Relaxed structures: R-3m Bi(01-12) on P213 RuSi(100)

1 cell of Bi(01-12) on 1 of RuSi(100), with [2-1-10] along [010]; the film is strained by +3.9% and −1.9% in the plane and +0.0% along its normal. The learned potential PET-MAD placed the film on the substrate, for up to three pairs of terminations. DFT then relaxed up to 6 Å on each side of the interface, with the rest of the substrate held and the rest of the film rigid, and the same atoms of each slab alone.

The interface (Bi8Ru20Si20), relaxed in r2SCAN+rVV10:
48
Lattice="4.7012 0 0 0 4.7012 0 0 0 48" pbc="T T F"
Ru 0.489 2.013 7.263
Si 2.884 2.802 7.294
Si 0.423 4.338 7.991
Ru 2.851 0.481 8.145
Si 4.277 1.938 9.485
Ru 1.84 2.915 9.478
Si 1.954 0.434 10.358
Ru 4.151 4.15 10.497
Ru 0.548 1.787 11.717
Si 2.766 2.766 11.869
Si 0.413 4.288 12.689
Ru 2.915 0.565 12.841
Ru 1.786 2.915 14.062
Si 4.288 1.938 14.214
Si 1.938 0.413 15.04
Ru 4.136 4.136 15.192
Ru 0.565 1.786 16.413
Si 2.763 2.763 16.565
Si 0.413 4.288 17.39
Ru 2.915 0.565 17.542
Ru 1.786 2.915 18.763
Si 4.288 1.938 18.915
Si 1.938 0.413 19.741
Ru 4.136 4.136 19.893
Ru 0.565 1.786 21.114
Si 2.763 2.763 21.266
Si 0.413 4.288 22.091
Ru 2.915 0.565 22.244
Ru 1.786 2.915 23.465
Si 4.288 1.938 23.616
Si 1.934 0.412 24.447
Ru 4.141 4.135 24.582
Ru 0.546 1.791 25.805
Si 2.746 2.78 25.953
Si 0.39 4.279 26.82
Ru 2.884 0.568 26.871
Ru 1.8 2.842 28.164
Si 4.301 1.942 28.305
Si 1.715 0.439 28.979
Ru 4.106 4.304 29.243
Bi 2.924 2.185 30.895
Bi 0.464 0 31.788
Bi 0.943 2.355 34.442
Bi 3.308 4.357 34.464
Bi 3.38 0.094 37.716
Bi 1.032 2.096 37.714
Bi 1.031 2.391 40.752
Bi 3.384 4.367 40.776

The strained slab of R-3m Bi(01-12) alone (Bi8), relaxed in r2SCAN+rVV10:
8
Lattice="4.7012 0 0 0 4.7012 0 0 0 23.04" pbc="T T F"
Bi 3.406 0.465 6.782
Bi 1.055 2.436 6.848
Bi 3.408 0.097 9.83
Bi 1.057 2.793 9.875
Bi 3.407 0.125 13.265
Bi 1.059 2.127 13.264
Bi 1.058 2.422 16.301
Bi 3.411 4.398 16.326
